Relaxed point defects in B2PAs (P3m1)

Each is one defect in a periodic cell, named by the atoms that it adds and removes. Nearby atoms may have rearranged, and its site needn't be the most stable one. Unless it was free, the lattice is the bulk crystal's, which may come from another functional.

As in place of one B atom (As28B53P27, charge +2), relaxed in r2SCAN+rVV10:
108
Lattice="9.8218 0 0 4.9109 8.5059 0 0 0 16.2921" pbc="T T T"
B 3.317 1.917 0.021
B 9.778 1.921 0.023
B 6.551 7.508 0.023
P 6.546 1.891 1.948
P 4.91 4.724 1.948
P 11.459 4.728 1.947
P 9.823 7.561 1.947
P 13.097 7.562 1.945
P 3.29 1.901 1.983
P 9.802 1.903 1.984
P 8.183 4.725 1.951
P 6.548 7.538 1.984
B 1.638 0.947 2.605
B 4.921 0.944 2.602
B 8.178 0.946 2.602
B 3.277 3.793 2.603
B 6.549 3.783 2.593
B 9.823 3.794 2.603
B 4.906 6.612 2.602
B 8.195 6.612 2.603
B 11.463 6.62 2.59
P 1.639 0.948 4.584
P 4.916 0.946 4.58
P 8.184 0.946 4.58
P 3.276 3.787 4.58
P 6.549 3.783 4.573
P 9.824 3.788 4.58
P 4.91 6.616 4.58
P 8.191 6.616 4.58
P 11.462 6.62 4.571
B 3.273 1.89 5.222
B 6.547 1.892 5.221
B 9.82 1.891 5.222
B 4.911 4.724 5.221
B 8.182 4.724 5.221
B 11.458 4.73 5.22
B 6.547 7.56 5.221
B 9.824 7.559 5.22
B 13.093 7.56 5.22
P 3.273 1.891 7.206
P 6.546 1.892 7.201
P 9.819 1.892 7.205
P 4.911 4.724 7.201
P 8.181 4.724 7.2
P 11.458 4.73 7.2
P 6.547 7.559 7.205
P 9.824 7.559 7.2
P 13.093 7.56 7.201
B 1.638 0.947 7.836
B 4.916 0.945 7.826
B 8.184 0.947 7.827
B 3.275 3.787 7.826
B 6.549 3.783 7.838
B 9.824 3.789 7.825
B 4.91 6.616 7.826
B 8.191 6.616 7.824
B 11.462 6.62 7.838
As 1.635 0.944 9.937
As 4.923 0.937 9.91
As 8.171 0.942 9.91
As 3.27 3.799 9.909
As 6.546 3.78 9.929
As 9.823 3.801 9.906
As 4.899 6.607 9.909
As 8.202 6.608 9.906
As 11.462 6.621 9.93
B 3.285 1.898 10.595
B 6.543 1.888 10.649
B 9.803 1.905 10.596
B 4.906 4.723 10.648
B 8.182 4.724 10.645
B 11.456 4.728 10.648
B 6.55 7.536 10.595
B 9.82 7.56 10.648
B 13.1 7.564 10.648
As 3.453 1.999 12.636
As 9.616 2.029 12.637
As 6.561 7.306 12.635
As 6.538 1.89 12.729
As 4.905 4.716 12.728
As 8.179 4.721 12.726
As 11.459 4.74 12.721
As 9.83 7.559 12.72
As 13.102 7.566 12.72
As 1.617 0.928 13.508
B 4.936 0.932 13.47
B 8.15 0.944 13.469
B 3.27 3.814 13.472
B 6.545 3.779 13.466
B 9.827 3.827 13.48
B 4.889 6.588 13.471
B 8.226 6.597 13.48
B 11.47 6.627 13.461
As 4.918 0.944 15.541
As 8.181 0.948 15.54
As 3.275 3.791 15.542
As 6.549 3.782 15.537
As 9.825 3.795 15.548
As 4.91 6.612 15.542
As 8.197 6.613 15.549
As 11.465 6.622 15.533
As 1.638 0.947 15.847
B 6.547 1.894 16.273
B 4.914 4.723 16.274
B 8.179 4.723 16.278
B 11.461 4.734 16.273
B 9.827 7.561 16.272
B 13.097 7.563 16.27

As in place of one B atom (As28B53P27, charge +1, atomic moments summing to 0.5 μB), loosely relaxed in r2SCAN+rVV10:
108
Lattice="9.8218 0 0 4.9109 8.5059 0 0 0 16.2921" pbc="T T T"
B 3.299 1.901 0.026
B 9.779 1.911 0.035
B 6.547 7.495 0.045
P 6.544 1.888 1.942
P 4.907 4.721 1.943
P 8.183 4.722 1.945
P 11.458 4.723 1.939
P 9.82 7.56 1.94
P 13.097 7.561 1.939
P 3.29 1.898 1.982
P 9.797 1.902 1.988
P 6.547 7.526 1.994
B 1.636 0.942 2.608
B 4.921 0.944 2.603
B 8.175 0.945 2.605
B 3.277 3.79 2.604
B 6.548 3.78 2.59
B 9.821 3.792 2.606
B 4.904 6.606 2.608
B 8.195 6.607 2.608
B 11.461 6.618 2.584
P 1.639 0.947 4.588
P 4.917 0.946 4.58
P 8.183 0.946 4.581
P 3.277 3.787 4.58
P 6.55 3.783 4.571
P 9.824 3.788 4.581
P 4.909 6.615 4.583
P 8.192 6.615 4.583
P 11.463 6.619 4.567
B 3.275 1.891 5.227
B 6.547 1.893 5.223
B 9.82 1.892 5.227
B 4.913 4.724 5.225
B 8.182 4.724 5.226
B 11.459 4.732 5.221
B 6.548 7.558 5.228
B 9.827 7.559 5.222
B 13.092 7.559 5.223
P 3.275 1.892 7.21
P 6.548 1.893 7.202
P 9.82 1.892 7.209
P 4.913 4.726 7.204
P 8.182 4.726 7.204
P 11.459 4.732 7.199
P 6.548 7.561 7.209
P 9.826 7.559 7.201
P 13.093 7.56 7.203
B 1.639 0.948 7.843
B 4.92 0.945 7.827
B 8.183 0.947 7.83
B 3.276 3.792 7.827
B 6.55 3.783 7.846
B 9.825 3.792 7.827
B 4.911 6.617 7.833
B 8.193 6.618 7.83
B 11.463 6.62 7.843
As 4.928 0.938 9.907
As 8.172 0.943 9.911
As 1.64 0.954 9.945
As 3.276 3.803 9.907
As 6.549 3.781 9.94
As 9.821 3.802 9.907
As 4.905 6.611 9.916
As 8.197 6.613 9.913
As 11.463 6.62 9.937
B 3.306 1.91 10.585
B 9.794 1.909 10.592
B 11.458 4.725 10.647
B 6.549 7.542 10.606
B 9.82 7.562 10.649
B 13.1 7.565 10.649
B 6.545 1.886 10.655
B 4.908 4.727 10.655
B 8.184 4.729 10.653
As 3.499 2.015 12.597
As 9.593 2.02 12.608
As 6.551 7.355 12.639
As 6.543 1.882 12.735
As 4.905 4.73 12.737
As 8.186 4.732 12.737
As 11.461 4.724 12.723
As 9.825 7.563 12.724
As 13.099 7.565 12.725
B 11.465 6.618 13.448
B 4.936 0.938 13.458
B 8.157 0.944 13.461
As 1.626 0.98 13.51
B 3.28 3.807 13.458
B 6.547 3.78 13.459
B 9.824 3.812 13.468
B 4.899 6.603 13.465
B 8.21 6.611 13.472
As 4.907 0.947 15.53
As 8.183 0.949 15.534
As 3.271 3.772 15.531
As 6.546 3.778 15.532
As 9.824 3.778 15.54
As 4.913 6.609 15.538
As 8.188 6.612 15.544
As 11.462 6.616 15.523
As 1.625 0.92 15.875
B 6.542 1.887 16.266
B 4.905 4.716 16.267
B 8.182 4.718 16.27
B 11.459 4.725 16.262
B 9.824 7.56 16.263
B 13.096 7.56 16.262

B in place of one P atom (As27B55P26, charge -1, atomic moments summing to 0.7 μB), loosely relaxed in r2SCAN+rVV10:
108
Lattice="9.8218 0 0 4.9109 8.5059 0 0 0 16.2921" pbc="T T T"
P 3.272 1.885 1.946
P 6.551 1.885 1.946
P 9.823 1.887 1.949
P 4.911 4.723 1.939
P 8.188 4.721 1.944
P 11.457 4.721 1.945
P 6.549 7.561 1.946
P 9.822 7.558 1.943
P 13.096 7.561 1.947
B 1.638 0.945 2.609
B 4.915 0.945 2.597
B 8.191 0.946 2.61
B 3.277 3.78 2.593
B 6.551 3.78 2.593
B 9.825 3.779 2.607
B 4.914 6.615 2.595
B 8.188 6.615 2.596
B 11.462 6.615 2.597
P 4.915 0.948 4.583
P 1.616 0.958 4.6
P 8.215 0.96 4.603
P 3.276 3.779 4.577
P 6.556 3.78 4.577
P 9.825 3.752 4.597
P 4.917 6.619 4.579
P 8.186 6.615 4.581
P 11.466 6.615 4.582
B 3.271 1.889 5.231
B 6.557 1.889 5.23
B 4.913 4.723 5.224
B 8.192 4.721 5.229
B 11.458 4.72 5.229
B 6.551 7.565 5.231
B 9.824 7.559 5.228
B 13.101 7.565 5.23
B 9.829 1.893 5.367
P 3.235 1.885 7.211
P 6.585 1.891 7.21
B 9.839 1.901 7.184
P 4.91 4.722 7.208
P 8.207 4.702 7.213
P 11.437 4.692 7.21
P 6.54 7.586 7.215
P 9.821 7.556 7.213
P 13.115 7.587 7.212
B 4.905 0.944 7.842
B 1.497 0.996 7.798
B 8.294 1 7.81
B 9.804 3.627 7.792
B 3.267 3.774 7.839
B 6.549 3.779 7.839
B 4.912 6.612 7.842
B 8.175 6.606 7.839
B 11.46 6.605 7.841
As 1.617 0.946 9.898
As 4.909 0.939 9.929
As 8.197 0.95 9.898
As 3.268 3.773 9.931
As 6.547 3.777 9.931
As 9.814 3.761 9.893
As 4.91 6.61 9.934
As 8.179 6.611 9.931
As 11.458 6.611 9.93
B 3.267 1.885 10.655
B 6.558 1.888 10.654
B 9.828 1.896 10.677
B 4.91 4.721 10.661
B 8.194 4.719 10.655
B 11.451 4.718 10.653
B 6.548 7.57 10.657
B 9.822 7.557 10.658
B 13.101 7.57 10.655
As 3.275 1.888 12.729
As 6.555 1.889 12.729
As 9.827 1.892 12.736
As 4.914 4.725 12.735
As 8.191 4.725 12.729
As 11.459 4.725 12.727
As 6.552 7.562 12.731
As 9.825 7.56 12.731
As 13.1 7.562 12.73
B 1.64 0.944 13.462
B 4.915 0.945 13.455
B 8.189 0.944 13.461
B 3.275 3.78 13.456
B 6.553 3.78 13.456
B 9.824 3.781 13.462
B 4.915 6.617 13.457
B 8.189 6.615 13.458
B 11.462 6.614 13.457
As 1.639 0.943 15.533
As 4.915 0.946 15.531
As 8.189 0.944 15.533
As 3.277 3.776 15.531
As 6.552 3.778 15.53
As 9.824 3.778 15.534
As 4.913 6.616 15.531
As 8.187 6.615 15.533
As 11.462 6.613 15.532
B 3.275 1.885 16.269
B 6.551 1.887 16.269
B 9.823 1.887 16.272
B 4.912 4.723 16.264
B 8.186 4.723 16.268
B 11.461 4.721 16.268
B 6.548 7.558 16.27
B 9.823 7.559 16.266
B 13.096 7.558 16.27

B in place of one As atom (As56B115P57, charge -2), relaxed in r2SCAN+rVV10:
228
Lattice="11.4588 8.5059 0 -1.637 14.1766 0 3.2739 0 16.2921" pbc="T T T"
P 1.634 4.723 1.933
P 4.909 4.725 1.932
P -0.001 7.562 1.931
P 3.273 7.561 1.931
P 6.549 7.562 1.929
P 9.823 7.562 1.936
P 1.636 10.398 1.933
P 4.912 10.396 1.931
P 8.186 10.396 1.936
P 11.459 10.395 1.938
P -0.003 13.235 1.933
P 3.271 13.233 1.933
P 6.548 13.231 1.931
P 9.822 13.228 1.931
P 1.632 16.066 1.934
P 4.909 16.066 1.932
P 8.184 16.067 1.931
P 6.548 18.904 1.931
P 9.821 18.906 1.932
B 1.635 0.945 2.597
B 3.273 3.778 2.592
B 1.636 6.615 2.586
B 4.912 6.615 2.587
B 8.186 6.616 2.588
B 0 9.451 2.588
B 3.274 9.451 2.587
B 6.549 9.451 2.589
B 9.823 9.451 2.597
B 1.634 12.288 2.591
B 4.911 12.286 2.587
B 8.185 12.285 2.59
B 11.458 12.283 2.594
B 3.271 15.122 2.591
B 6.547 15.121 2.588
B 9.821 15.119 2.586
B 4.911 17.957 2.588
B 8.186 17.957 2.587
B 9.823 20.794 2.594
P 1.637 0.944 4.582
P 3.271 3.772 4.578
P 1.636 6.613 4.57
P 4.909 6.613 4.571
P 8.186 6.615 4.57
P 6.549 9.45 4.572
P -0.001 9.452 4.571
P 3.273 9.451 4.571
P 9.828 9.452 4.581
P 1.631 12.29 4.578
P 4.91 12.286 4.57
P 8.186 12.284 4.572
P 11.46 12.278 4.579
P 3.267 15.123 4.578
P 6.546 15.12 4.571
P 9.822 15.118 4.57
P 4.909 17.955 4.572
P 8.186 17.957 4.571
P 9.827 20.796 4.579
B 1.635 4.725 5.227
B 4.907 4.723 5.227
B 3.271 7.561 5.223
B 6.546 7.559 5.224
B 9.82 7.56 5.228
B 1.635 10.399 5.227
B 4.911 10.396 5.224
B 8.186 10.394 5.229
B 3.272 13.231 5.227
B 6.547 13.23 5.224
B 9.823 13.229 5.228
B 4.907 16.065 5.227
B 8.184 16.066 5.224
B 11.457 16.067 5.223
B 6.546 18.902 5.224
B 9.821 18.905 5.228
B 3.265 1.886 5.251
B 11.465 10.392 5.253
B -0.002 13.239 5.252
P 3.241 1.872 7.249
P 1.636 4.718 7.213
P 4.903 4.72 7.215
P 3.271 7.561 7.21
P 6.547 7.559 7.21
P 9.828 7.563 7.213
P 1.634 10.406 7.215
P 4.909 10.397 7.211
P 8.191 10.39 7.215
P 11.49 10.376 7.249
P 3.266 13.236 7.212
P 6.547 13.229 7.211
P 9.828 13.225 7.214
P -0.001 13.269 7.249
P 4.903 16.063 7.215
P 8.184 16.066 7.212
P 11.458 16.067 7.21
P 6.547 18.902 7.211
P 9.821 18.91 7.215
B 6.546 3.778 7.845
B 1.635 6.61 7.844
B 4.909 6.613 7.844
B 8.188 6.616 7.844
B 3.271 9.452 7.845
B 6.549 9.45 7.845
B 4.907 12.288 7.844
B 8.187 12.283 7.845
B 6.545 15.12 7.845
B 9.822 15.116 7.845
B 8.187 17.957 7.846
B 11.458 17.958 7.845
B 3.27 3.772 7.852
B 9.83 9.45 7.853
B 1.632 12.293 7.853
B 11.462 12.276 7.852
B 3.266 15.123 7.853
B 9.827 20.798 7.853
B 1.638 0.945 8.061
As 3.247 3.715 9.941
As 6.54 3.777 9.938
As 1.634 6.608 9.937
As 4.899 6.603 9.937
As 8.19 6.615 9.937
As 6.56 9.446 9.938
As 3.267 9.465 9.939
As 9.891 9.457 9.942
B 13.096 9.45 9.936
As 11.486 12.222 9.941
As 1.596 12.34 9.942
As 4.906 12.291 9.937
As 8.191 12.278 9.937
As 3.204 15.132 9.943
As 6.533 15.124 9.939
As 9.825 15.104 9.938
As 8.196 17.964 9.939
As 11.459 17.962 9.938
As 9.864 20.846 9.941
B 3.063 1.771 10.562
B 1.636 4.719 10.643
B 4.885 4.703 10.647
B 9.826 7.563 10.643
B 11.665 10.278 10.562
B 1.627 10.429 10.647
B 8.216 10.384 10.647
B 3.267 13.236 10.644
B 9.844 13.204 10.646
B 4.876 16.06 10.648
B 9.831 18.935 10.647
B 11.459 21.974 10.562
B 8.183 4.723 10.652
B 3.266 7.568 10.651
B 6.543 7.552 10.651
B 4.917 10.399 10.651
B 6.551 13.229 10.651
B 8.184 16.065 10.651
B 11.455 16.069 10.651
As 3.239 1.871 12.674
As 4.901 4.717 12.724
As 8.185 4.724 12.729
As 3.27 7.563 12.727
As 6.546 7.558 12.728
As 9.828 7.564 12.72
As 1.633 10.411 12.725
As 4.913 10.398 12.728
As 8.198 10.392 12.724
As 11.491 10.377 12.674
As 3.267 13.235 12.721
As 6.548 13.23 12.727
As 9.832 13.22 12.723
As 13.095 13.224 12.72
As 4.894 16.064 12.725
As 8.183 16.066 12.728
As 11.456 16.067 12.727
As 9.827 18.917 12.724
As 11.458 21.776 12.673
B 3.269 3.757 13.437
B 6.545 3.778 13.447
B 4.907 6.61 13.446
B 8.19 6.616 13.446
B 11.476 6.631 13.437
B 3.27 9.455 13.446
B 6.553 9.451 13.446
B 9.844 9.456 13.438
B 1.62 12.302 13.437
B 4.906 12.289 13.447
B 8.188 12.283 13.446
B 11.465 12.262 13.437
B 3.25 15.127 13.439
B 6.541 15.122 13.446
B 9.822 15.113 13.446
B 13.094 15.114 13.446
B 8.191 17.958 13.446
B 11.459 17.958 13.446
B 13.095 9.45 13.475
As 3.272 3.771 15.513
As 6.544 3.777 15.521
As 4.908 6.612 15.52
As 8.187 6.613 15.518
As 11.466 6.62 15.513
As 6.551 9.448 15.519
As 3.272 9.453 15.519
As 9.829 9.451 15.513
As 13.096 9.45 15.528
As 4.908 12.286 15.52
As 8.186 12.283 15.519
As 11.46 12.276 15.513
As 3.265 15.121 15.515
As 6.544 15.121 15.52
As 9.822 15.116 15.519
As 13.094 15.117 15.519
As 8.187 17.956 15.52
As 11.459 17.955 15.52
As 13.09 20.795 15.513
B 3.27 1.889 16.268
B 4.905 4.722 16.258
B 8.183 4.723 16.258
B 3.271 7.562 16.257
B 6.547 7.558 16.257
B 9.824 7.561 16.255
B 13.096 7.563 16.266
B 4.911 10.396 16.259
B 8.188 10.394 16.257
B 11.46 10.394 16.267
B 3.269 13.232 16.258
B 6.546 13.231 16.258
B 9.824 13.227 16.257
B 13.095 13.226 16.256
B 4.904 16.064 16.26
B 8.184 16.065 16.258
B 11.457 16.065 16.258
B 9.822 18.906 16.257
B 13.093 18.906 16.258

B in place of one P atom (As57B115P56, charge -2), relaxed in r2SCAN+rVV10:
228
Lattice="11.4588 8.5059 0 -1.637 14.1766 0 3.2739 0 16.2921" pbc="T T T"
P 1.632 4.724 1.939
P 4.909 4.726 1.935
P 0 7.561 1.936
P 3.273 7.562 1.937
P 6.549 7.563 1.938
P 9.822 7.568 1.94
P 1.637 10.399 1.936
P 4.912 10.398 1.937
P 8.19 10.396 1.942
P 11.459 10.397 1.943
P -0.001 13.238 1.94
P 3.272 13.234 1.936
P 6.55 13.232 1.936
P 9.826 13.229 1.94
P 1.631 16.066 1.939
P 4.91 16.067 1.936
P 8.186 16.066 1.937
P 6.549 18.905 1.936
P 9.822 18.906 1.935
B 1.635 0.947 2.607
B 3.273 3.781 2.591
B 1.637 6.614 2.592
B 4.913 6.616 2.589
B 8.187 6.618 2.593
B 0 9.451 2.589
B 3.275 9.452 2.589
B 6.55 9.453 2.593
B 9.825 9.453 2.607
B 1.636 12.289 2.592
B 4.911 12.288 2.589
B 8.187 12.287 2.592
B 11.459 12.284 2.607
B 3.272 15.123 2.592
B 6.549 15.121 2.589
B 9.823 15.119 2.592
B 4.912 17.958 2.589
B 8.186 17.957 2.589
B 9.822 20.794 2.592
P 1.608 0.962 4.595
P 3.266 3.776 4.574
P 1.636 6.606 4.575
P 4.91 6.615 4.572
P 8.192 6.621 4.576
P -0.001 9.45 4.572
P 3.274 9.451 4.572
P 6.556 9.454 4.576
P 9.851 9.467 4.595
P 1.629 12.292 4.575
P 4.911 12.287 4.572
P 8.192 12.281 4.574
P 11.459 12.251 4.595
P 3.266 15.126 4.575
P 6.549 15.12 4.572
P 9.823 15.111 4.575
P 4.911 17.957 4.572
P 8.186 17.956 4.572
P 9.822 20.8 4.574
B 3.263 1.889 5.229
B 1.628 4.718 5.228
B 4.906 4.724 5.222
B 3.27 7.56 5.223
B 6.548 7.562 5.222
B 9.824 7.571 5.229
B 1.635 10.4 5.223
B 4.912 10.396 5.223
B 8.194 10.394 5.229
B -0.004 13.243 5.229
B 3.271 13.233 5.222
B 6.551 13.229 5.222
B 9.828 13.223 5.228
B 4.909 16.066 5.223
B 8.187 16.066 5.223
B 11.458 16.065 5.222
B 6.548 18.905 5.223
B 9.821 18.907 5.222
B 11.457 10.396 5.362
P 3.226 1.884 7.214
P 1.606 4.69 7.213
P 4.905 4.722 7.208
P 3.269 7.558 7.209
P 6.553 7.565 7.209
P 9.839 7.605 7.214
P 1.634 10.404 7.209
P 4.917 10.397 7.209
P 8.231 10.387 7.213
B 11.457 10.396 7.197
P 3.266 13.238 7.209
P 6.553 13.228 7.208
P 9.851 13.196 7.213
P -0.017 13.277 7.214
P 4.905 16.066 7.209
P 8.19 16.062 7.209
P 11.459 16.061 7.209
P 6.551 18.91 7.209
P 9.821 18.91 7.208
B 1.501 1.023 7.786
B 3.266 3.776 7.834
B 6.549 3.782 7.84
B 1.635 6.595 7.836
B 4.913 6.615 7.839
B 8.203 6.629 7.836
B 3.274 9.452 7.84
B 6.567 9.459 7.836
B 9.96 9.53 7.785
B 11.459 12.131 7.786
B 1.62 12.3 7.836
B 4.909 12.29 7.839
B 8.193 12.28 7.833
B 3.254 15.132 7.836
B 6.548 15.12 7.84
B 9.825 15.099 7.835
B 8.187 17.955 7.84
B 11.458 17.955 7.839
B 9.823 20.802 7.835
As 3.267 3.776 9.93
As 6.549 3.781 9.935
As 1.634 6.604 9.931
As 4.911 6.615 9.934
As 8.194 6.622 9.932
As 3.274 9.451 9.935
As 6.561 9.453 9.931
As 9.845 9.464 9.895
As 13.073 9.465 9.895
As 1.628 12.295 9.932
As 4.911 12.286 9.934
As 8.193 12.281 9.928
As 11.46 12.261 9.894
As 3.263 15.125 9.932
As 6.548 15.12 9.934
As 9.824 15.109 9.93
As 8.188 17.956 9.935
As 11.459 17.956 9.934
As 9.823 20.801 9.931
B 9.835 13.219 10.649
B 3.256 1.885 10.652
B 1.623 4.715 10.651
B 4.906 4.723 10.653
B 8.187 4.73 10.654
B 3.269 7.559 10.653
B 6.549 7.562 10.653
B 9.825 7.581 10.651
B 1.636 10.403 10.653
B 4.916 10.395 10.653
B 8.203 10.391 10.651
B 11.458 10.398 10.673
B 3.272 13.234 10.653
B 6.553 13.228 10.653
B 4.907 16.066 10.654
B 8.188 16.065 10.653
B 11.457 16.065 10.652
B 9.823 18.91 10.654
B 11.455 21.758 10.651
As 3.268 1.889 12.728
As 4.908 4.726 12.729
As 8.187 4.727 12.731
As 3.272 7.56 12.73
As 6.55 7.563 12.73
As 9.823 7.568 12.727
As 1.637 10.4 12.731
As 4.915 10.396 12.73
As 8.192 10.396 12.727
As 11.458 10.398 12.733
As 3.273 13.233 12.73
As 6.55 13.231 12.729
As 9.826 13.23 12.725
As 13.092 13.229 12.726
As 4.907 16.067 12.731
As 8.185 16.065 12.73
As 11.457 16.066 12.729
As 9.822 18.906 12.73
As 11.457 21.745 12.727
B 3.272 3.779 13.454
B 6.548 3.782 13.453
B 4.912 6.616 13.453
B 8.189 6.617 13.453
B 11.459 6.619 13.453
B 3.275 9.451 13.452
B 6.553 9.452 13.454
B 9.825 9.452 13.461
B 13.093 9.453 13.462
B 1.634 12.289 13.454
B 4.912 12.286 13.453
B 8.189 12.285 13.452
B 11.459 12.285 13.459
B 3.27 15.122 13.455
B 6.546 15.121 13.453
B 9.822 15.118 13.453
B 13.094 15.118 13.453
B 8.187 17.956 13.453
B 11.459 17.956 13.452
As 3.273 3.778 15.526
As 6.546 3.778 15.526
As 4.912 6.614 15.526
As 8.187 6.614 15.526
As 11.46 6.619 15.526
As 6.551 9.45 15.526
As 3.274 9.45 15.525
As 9.825 9.451 15.529
As 13.096 9.452 15.53
As 4.911 12.286 15.526
As 8.187 12.285 15.524
As 11.46 12.284 15.527
As 3.271 15.121 15.528
As 6.548 15.122 15.526
As 9.823 15.119 15.525
As 13.096 15.118 15.526
As 8.186 17.956 15.526
As 11.459 17.955 15.525
As 13.094 20.794 15.526
B 3.273 1.891 16.27
B 4.909 4.726 16.265
B 8.184 4.725 16.262
B 3.273 7.561 16.263
B 6.548 7.561 16.264
B 9.822 7.562 16.265
B 13.095 7.563 16.268
B 4.912 10.396 16.263
B 8.186 10.397 16.265
B 11.459 10.397 16.27
B 3.273 13.231 16.266
B 6.548 13.232 16.263
B 9.823 13.231 16.264
B 13.095 13.231 16.267
B 4.909 16.066 16.265
B 8.185 16.067 16.263
B 11.459 16.066 16.264
B 9.822 18.904 16.263
B 13.095 18.903 16.262
